Relaxed structures from a DFT study of MoO2Cl2 adsorbed on Si(100)-(2×1), with one NH2 and one H on each dimer, and every NH2 on the same side of the row

They can include metastable forms and reference structures, such as a clean host or a free molecule. Learned potentials proposed many of the starting structures, and made any amorphous part.

A slab (Cl2H28MoN4O2Si56), relaxed in r2SCAN+rVV10 with the first 32 atoms held:
93
Lattice="10.8715 0 0 0 10.8715 0 0 0 32" pbc="T T F"
H 0.806 0.806 5.006
H 6.239 0.804 5
H 1.912 1.912 5.006
H 7.35 1.914 5
H 3.524 3.524 5.006
H 8.957 3.522 5
H 4.63 4.63 5.006
H 10.068 4.632 5
H 0.804 6.239 5
H 6.242 6.242 5.006
H 7.348 7.348 5.006
H 1.914 7.35 5
H 3.522 8.957 5
H 8.959 8.959 5.006
H 4.632 10.068 5
H 10.066 10.066 5.006
Si 0 0 5.928
Si 5.436 0 5.928
Si 2.718 2.718 5.928
Si 8.154 2.718 5.928
Si 0 5.436 5.928
Si 5.436 5.436 5.928
Si 2.718 8.154 5.928
Si 8.154 8.154 5.928
Si 4.077 1.359 7.287
Si 9.513 1.359 7.287
Si 1.359 4.077 7.287
Si 6.795 4.077 7.287
Si 4.077 6.795 7.287
Si 9.513 6.795 7.287
Si 1.359 9.513 7.287
Si 6.795 9.513 7.287
Si 8.132 0.026 8.645
Si 5.464 2.694 8.643
Si 10.846 2.739 8.646
Si 8.179 5.407 8.642
Si 2.699 5.458 8.643
Si 0.023 8.136 8.644
Si 5.412 8.175 8.643
Si 2.735 10.851 8.644
Si 1.35 1.354 9.926
Si 4.082 4.074 9.916
Si 6.797 6.789 9.913
Si 9.52 9.525 9.922
Si 6.803 1.366 10.088
Si 9.505 4.067 10.088
Si 1.36 6.795 10.076
Si 4.076 9.516 10.077
Si 2.723 2.711 11.226
Si 5.455 5.418 11.238
Si 8.164 8.148 11.217
Si 10.864 0.007 11.267
Si 5.437 0.005 11.471
Si 8.163 2.706 11.513
Si 0.003 5.429 11.466
Si 2.718 8.156 11.475
Si 4.012 1.441 12.72
Si 1.435 3.998 12.705
Si 4.153 6.71 12.702
Si 9.441 6.86 12.703
Si 6.877 9.439 12.697
Si 1.292 9.582 12.738
Si 9.589 1.281 12.793
Si 6.724 4.144 12.759
Si 2.232 0.501 13.941
Si 3.217 4.938 13.934
Si 5.956 7.631 13.9
Si 10.373 8.635 13.937
Si 0.548 2.227 13.991
Si 4.917 3.225 13.971
Si 7.673 5.941 13.957
Si 8.646 10.319 13.988
H 2.617 0.133 15.339
H 8.125 5.617 15.339
H 10.737 8.245 15.336
H 5.261 2.794 15.357
H 2.09 6.252 15.547
H 4.69 8.812 15.533
N 0.364 2.737 15.642
N 2.783 5.508 15.554
N 5.434 8.116 15.557
N 8.114 10.495 15.64
H 7.448 0.357 15.849
H 10.565 3.462 15.861
O 5.544 5.454 15.998
H 2.408 4.767 16.142
H 6.209 8.553 16.058
H 0.366 2.039 16.373
H 8.814 10.465 16.369
Mo 4.665 6.477 17.048
Cl 2.918 8.152 17.102
O 5.804 7.112 18.109
Cl 3.593 5.043 18.505

A slab (Cl2H28MoN4O2Si56), relaxed in r2SCAN+rVV10 with the first 32 atoms held:
93
Lattice="10.8715 0 0 0 10.8715 0 0 0 32" pbc="T T F"
H 0.806 0.806 5.006
H 6.239 0.804 5
H 1.912 1.912 5.006
H 7.35 1.914 5
H 3.524 3.524 5.006
H 8.957 3.522 5
H 4.63 4.63 5.006
H 10.068 4.632 5
H 0.804 6.239 5
H 6.242 6.242 5.006
H 7.348 7.348 5.006
H 1.914 7.35 5
H 3.522 8.957 5
H 8.959 8.959 5.006
H 4.632 10.068 5
H 10.066 10.066 5.006
Si 0 0 5.928
Si 5.436 0 5.928
Si 2.718 2.718 5.928
Si 8.154 2.718 5.928
Si 0 5.436 5.928
Si 5.436 5.436 5.928
Si 2.718 8.154 5.928
Si 8.154 8.154 5.928
Si 4.077 1.359 7.287
Si 9.513 1.359 7.287
Si 1.359 4.077 7.287
Si 6.795 4.077 7.287
Si 4.077 6.795 7.287
Si 9.513 6.795 7.287
Si 1.359 9.513 7.287
Si 6.795 9.513 7.287
Si 8.128 0.022 8.643
Si 5.457 2.691 8.642
Si 10.852 2.74 8.644
Si 8.179 5.417 8.644
Si 2.695 5.459 8.641
Si 0.016 8.133 8.645
Si 5.414 8.178 8.645
Si 2.744 10.852 8.645
Si 1.366 1.364 9.922
Si 4.071 4.071 9.914
Si 6.804 6.805 9.923
Si 9.504 9.513 9.925
Si 6.784 1.347 10.082
Si 9.515 4.078 10.08
Si 1.359 6.798 10.075
Si 4.086 9.52 10.084
Si 5.45 5.421 11.215
Si 0.009 10.864 11.226
Si 2.724 2.719 11.252
Si 8.142 8.169 11.266
Si 8.157 2.699 11.46
Si 0.013 5.433 11.477
Si 2.719 8.161 11.468
Si 5.441 10.862 11.509
Si 9.603 1.291 12.699
Si 3.999 1.423 12.744
Si 1.445 4.02 12.743
Si 6.723 4.121 12.704
Si 4.151 6.711 12.684
Si 9.46 6.872 12.716
Si 1.292 9.587 12.725
Si 6.885 9.467 12.801
Si 2.177 0.528 13.934
Si 4.938 3.213 13.945
Si 7.669 5.91 13.896
Si 5.955 7.6 13.903
Si 10.38 8.656 13.949
Si 0.491 2.246 13.962
Si 3.261 4.946 13.968
Si 8.718 10.405 13.998
O 5.31 10.49 15.073
H 2.493 0.173 15.345
H 5.327 2.864 15.347
H 7.996 5.571 15.321
H 10.766 8.265 15.341
N 8.533 0.107 15.627
N 0.165 2.718 15.598
N 3.065 5.502 15.613
H 7.963 0.939 15.73
N 5.449 7.788 15.656
H 10.612 3.622 15.754
H 2.423 6.27 15.771
H 4.684 7.125 15.833
H 10.596 2.025 16.191
H 2.901 4.79 16.315
H 6.214 7.481 16.253
H 8.249 10.316 16.338
Mo 4.963 9.836 16.599
Cl 2.989 8.659 17.061
O 6.412 9.559 17.427
Cl 4.161 0.798 17.721

A slab (Cl2H28MoN4O2Si56), relaxed in r2SCAN+rVV10 with the first 32 atoms held:
93
Lattice="10.8715 0 0 0 10.8715 0 0 0 32" pbc="T T F"
H 0.806 0.806 5.006
H 6.239 0.804 5
H 1.912 1.912 5.006
H 7.35 1.914 5
H 3.524 3.524 5.006
H 8.957 3.522 5
H 4.63 4.63 5.006
H 10.068 4.632 5
H 0.804 6.239 5
H 6.242 6.242 5.006
H 7.348 7.348 5.006
H 1.914 7.35 5
H 3.522 8.957 5
H 8.959 8.959 5.006
H 4.632 10.068 5
H 10.066 10.066 5.006
Si 0 0 5.928
Si 5.436 0 5.928
Si 2.718 2.718 5.928
Si 8.154 2.718 5.928
Si 0 5.436 5.928
Si 5.436 5.436 5.928
Si 2.718 8.154 5.928
Si 8.154 8.154 5.928
Si 4.077 1.359 7.287
Si 9.513 1.359 7.287
Si 1.359 4.077 7.287
Si 6.795 4.077 7.287
Si 4.077 6.795 7.287
Si 9.513 6.795 7.287
Si 1.359 9.513 7.287
Si 6.795 9.513 7.287
Si 8.131 0.026 8.647
Si 5.463 2.692 8.641
Si 10.845 2.741 8.643
Si 8.176 5.413 8.644
Si 2.696 5.46 8.643
Si 0.019 8.137 8.644
Si 5.414 8.174 8.644
Si 2.74 10.848 8.643
Si 1.351 1.354 9.915
Si 4.082 4.075 9.912
Si 6.799 6.797 9.922
Si 9.514 9.52 9.926
Si 6.798 1.364 10.088
Si 9.506 4.073 10.085
Si 1.354 6.797 10.077
Si 4.081 9.513 10.079
Si 2.723 2.709 11.216
Si 5.455 5.415 11.235
Si 8.154 8.16 11.241
Si 0 0.004 11.253
Si 8.159 2.714 11.502
Si 10.865 5.439 11.472
Si 2.716 8.155 11.474
Si 5.445 10.865 11.478
Si 4.005 1.428 12.704
Si 1.432 3.999 12.695
Si 4.16 6.716 12.696
Si 9.43 6.864 12.725
Si 6.883 9.452 12.739
Si 1.292 9.585 12.736
Si 9.599 1.293 12.761
Si 6.726 4.147 12.759
Si 2.226 0.506 13.942
Si 3.243 4.914 13.898
Si 5.926 7.654 13.934
Si 10.373 8.643 13.941
Si 0.54 2.235 13.982
Si 4.929 3.194 13.955
Si 7.643 5.955 13.973
Si 8.687 10.367 13.999
H 2.618 0.136 15.338
H 5.253 2.737 15.336
H 10.745 8.26 15.339
H 8.075 5.609 15.359
H 2.077 6.189 15.542
N 5.31 8.064 15.547
H 4.554 8.744 15.532
N 0.325 2.791 15.621
N 2.76 5.433 15.56
N 8.434 10.798 15.656
H 10.531 3.542 15.759
H 7.783 0.656 15.908
O 5.424 5.305 15.963
H 2.308 4.661 16.055
H 6.013 8.428 16.184
H 0.152 2.079 16.32
H 8.489 10.098 16.38
Mo 4.409 6.155 17.045
Cl 2.732 7.892 17.197
O 3.808 4.993 18.099
Cl 5.888 7.219 18.471

A slab (Cl2H28MoN4O2Si56), relaxed in r2SCAN+rVV10 with the first 32 atoms held:
93
Lattice="10.8715 0 0 0 10.8715 0 0 0 32" pbc="T T F"
H 0.806 0.806 5.006
H 6.239 0.804 5
H 1.912 1.912 5.006
H 7.35 1.914 5
H 3.524 3.524 5.006
H 8.957 3.522 5
H 4.63 4.63 5.006
H 10.068 4.632 5
H 0.804 6.239 5
H 6.242 6.242 5.006
H 7.348 7.348 5.006
H 1.914 7.35 5
H 3.522 8.957 5
H 8.959 8.959 5.006
H 4.632 10.068 5
H 10.066 10.066 5.006
Si 0 0 5.928
Si 5.436 0 5.928
Si 2.718 2.718 5.928
Si 8.154 2.718 5.928
Si 0 5.436 5.928
Si 5.436 5.436 5.928
Si 2.718 8.154 5.928
Si 8.154 8.154 5.928
Si 4.077 1.359 7.287
Si 9.513 1.359 7.287
Si 1.359 4.077 7.287
Si 6.795 4.077 7.287
Si 4.077 6.795 7.287
Si 9.513 6.795 7.287
Si 1.359 9.513 7.287
Si 6.795 9.513 7.287
Si 8.134 0.021 8.645
Si 5.463 2.697 8.644
Si 10.85 2.742 8.639
Si 8.171 5.416 8.643
Si 2.695 5.461 8.646
Si 0.023 8.137 8.649
Si 5.41 8.175 8.641
Si 2.739 10.842 8.641
Si 1.352 1.35 9.91
Si 4.087 4.085 9.92
Si 6.789 6.798 9.923
Si 9.517 9.52 9.933
Si 6.798 1.357 10.081
Si 9.519 4.084 10.072
Si 1.366 6.804 10.086
Si 4.062 9.492 10.08
Si 2.733 2.698 11.208
Si 8.157 8.147 11.238
Si 0.007 0.008 11.259
Si 5.429 5.45 11.258
Si 8.177 2.717 11.467
Si 0.002 5.449 11.475
Si 2.717 8.143 11.517
Si 5.436 10.841 11.454
Si 9.6 1.315 12.749
Si 4.002 1.387 12.691
Si 1.439 3.991 12.677
Si 6.756 4.154 12.7
Si 9.446 6.875 12.739
Si 6.869 9.439 12.713
Si 4.165 6.735 12.797
Si 1.274 9.579 12.756
Si 4.98 3.162 13.864
Si 3.269 4.841 13.879
Si 10.31 8.703 13.942
Si 2.216 0.5 13.952
Si 0.548 2.246 13.977
Si 7.663 5.932 13.951
Si 5.987 7.668 14.008
Si 8.628 10.416 13.956
O 2.376 7.593 15.056
H 5.303 2.832 15.292
H 8.039 5.536 15.345
H 2.615 0.15 15.351
H 10.588 8.389 15.367
N 8.309 0.026 15.593
N 0.382 2.857 15.608
H 7.869 0.924 15.739
H 10.705 3.702 15.73
N 2.844 4.951 15.657
N 5.769 8.181 15.654
H 5.109 8.931 15.817
H 2.153 4.213 15.855
H 3.661 4.736 16.223
H 7.878 10.206 16.194
H 0.126 2.189 16.325
O 0.485 6.007 16.336
H 5.639 7.474 16.366
Mo 1.948 6.84 16.515
Cl 1.372 8.625 17.841
Cl 3.639 6.325 18.088

A slab (Cl2H28MoN4O2Si56), relaxed in r2SCAN+rVV10 with the first 32 atoms held:
93
Lattice="10.8715 0 0 0 10.8715 0 0 0 32" pbc="T T F"
H 0.806 0.806 5.006
H 6.239 0.804 5
H 1.912 1.912 5.006
H 7.35 1.914 5
H 3.524 3.524 5.006
H 8.957 3.522 5
H 4.63 4.63 5.006
H 10.068 4.632 5
H 0.804 6.239 5
H 6.242 6.242 5.006
H 7.348 7.348 5.006
H 1.914 7.35 5
H 3.522 8.957 5
H 8.959 8.959 5.006
H 4.632 10.068 5
H 10.066 10.066 5.006
Si 0 0 5.928
Si 5.436 0 5.928
Si 2.718 2.718 5.928
Si 8.154 2.718 5.928
Si 0 5.436 5.928
Si 5.436 5.436 5.928
Si 2.718 8.154 5.928
Si 8.154 8.154 5.928
Si 4.077 1.359 7.287
Si 9.513 1.359 7.287
Si 1.359 4.077 7.287
Si 6.795 4.077 7.287
Si 4.077 6.795 7.287
Si 9.513 6.795 7.287
Si 1.359 9.513 7.287
Si 6.795 9.513 7.287
Si 8.14 0.019 8.643
Si 5.45 2.7 8.641
Si 10.853 2.739 8.641
Si 8.168 5.42 8.648
Si 2.697 5.454 8.647
Si 0.02 8.143 8.638
Si 5.413 8.176 8.643
Si 2.746 10.839 8.648
Si 1.358 1.349 9.915
Si 4.069 4.068 9.938
Si 6.784 6.802 9.933
Si 9.519 9.514 9.936
Si 6.79 1.355 10.058
Si 9.516 4.08 10.069
Si 1.37 6.82 10.062
Si 4.082 9.499 10.094
Si 0.018 -0.001 11.255
Si 2.718 2.678 11.25
Si 5.418 5.444 11.253
Si 8.152 8.159 11.252
Si 8.146 2.713 11.441
Si 0.001 5.478 11.434
Si 2.727 8.137 11.507
Si 5.467 10.85 11.47
Si 9.513 1.24 12.693
Si 4.048 1.397 12.72
Si 1.43 4.055 12.655
Si 6.737 4.155 12.691
Si 9.453 6.88 12.727
Si 1.301 9.582 12.748
Si 4.137 6.695 12.799
Si 6.864 9.418 12.761
Si 0.229 2.479 13.862
Si 4.998 3.178 13.924
Si 7.661 5.934 13.927
Si 3.233 4.819 13.967
Si 5.935 7.623 14.012
Si 10.373 8.665 13.96
Si 8.636 10.342 14.019
Si 2.442 0.315 14.056
O 1.367 1.491 14.559
H 10.056 4.199 15.119
H 5.463 2.813 15.288
N 10.416 3.266 15.305
H 8.049 5.528 15.318
H 10.754 8.263 15.349
H 3.021 10.569 15.279
N 2.673 4.951 15.671
N 5.481 7.886 15.662
N 8.2 10.661 15.654
H 9.693 2.717 15.78
H 2.118 5.789 15.834
H 7.315 0.23 15.865
H 4.648 8.428 15.852
H 8.915 0.095 16.307
H 3.465 4.994 16.315
H 6.208 8.15 16.314
Mo 1.274 3.336 16.669
Cl 3.357 2.374 17.17
Cl 0.129 1.407 17.491
O 0.734 4.566 17.634

A slab (H28N4Si56), relaxed in r2SCAN+rVV10 with the first 32 atoms held:
88
Lattice="10.8715 0 0 0 10.8715 0 0 0 28" pbc="T T F"
H 0.806 0.806 5.006
H 6.239 0.804 5
H 1.912 1.912 5.006
H 7.35 1.914 5
H 3.524 3.524 5.006
H 8.957 3.522 5
H 4.63 4.63 5.006
H 10.068 4.632 5
H 0.804 6.239 5
H 6.242 6.242 5.006
H 7.348 7.348 5.006
H 1.914 7.35 5
H 3.522 8.957 5
H 8.959 8.959 5.006
H 4.632 10.068 5
H 10.066 10.066 5.006
Si 0 0 5.928
Si 5.436 0 5.928
Si 2.718 2.718 5.928
Si 8.154 2.718 5.928
Si 0 5.436 5.928
Si 5.436 5.436 5.928
Si 2.718 8.154 5.928
Si 8.154 8.154 5.928
Si 4.077 1.359 7.287
Si 9.513 1.359 7.287
Si 1.359 4.077 7.287
Si 6.795 4.077 7.287
Si 4.077 6.795 7.287
Si 9.513 6.795 7.287
Si 1.359 9.513 7.287
Si 6.795 9.513 7.287
Si 8.131 0.024 8.645
Si 5.462 2.694 8.642
Si 10.849 2.741 8.644
Si 8.177 5.412 8.643
Si 2.695 5.46 8.644
Si 0.021 8.135 8.644
Si 5.413 8.176 8.643
Si 2.738 10.85 8.644
Si 1.355 1.357 9.923
Si 4.08 4.076 9.915
Si 6.795 6.794 9.917
Si 9.514 9.517 9.925
Si 6.798 1.362 10.084
Si 9.511 4.074 10.081
Si 1.357 6.798 10.081
Si 4.076 9.514 10.079
Si 2.729 2.71 11.23
Si 5.444 5.428 11.235
Si 8.158 8.148 11.234
Si 10.867 0.006 11.253
Si 8.166 2.709 11.49
Si 0 5.433 11.475
Si 2.721 8.154 11.48
Si 5.442 10.865 11.475
Si 4.016 1.429 12.722
Si 1.443 4.004 12.705
Si 6.728 4.143 12.725
Si 4.149 6.712 12.717
Si 9.441 6.861 12.727
Si 6.862 9.424 12.719
Si 1.288 9.584 12.731
Si 9.586 1.283 12.763
Si 2.217 0.511 13.938
Si 4.922 3.235 13.928
Si 7.641 5.946 13.94
Si 10.369 8.653 13.941
Si 0.528 2.238 13.966
Si 3.199 4.95 13.959
Si 5.917 7.642 13.965
Si 8.642 10.335 13.969
H 2.59 0.139 15.342
H 5.3 2.852 15.328
H 8.021 5.569 15.34
H 10.733 8.288 15.347
N 2.661 5.469 15.521
N 0.284 2.794 15.608
N 5.392 7.962 15.598
N 8.137 10.566 15.627
H 10.514 3.568 15.723
H 4.518 8.467 15.681
H 7.397 0.364 15.795
H 2.132 4.795 16.06
H 3.335 5.949 16.104
H 6.08 8.406 16.195
H 0.087 2.097 16.312
H 8.86 10.686 16.322
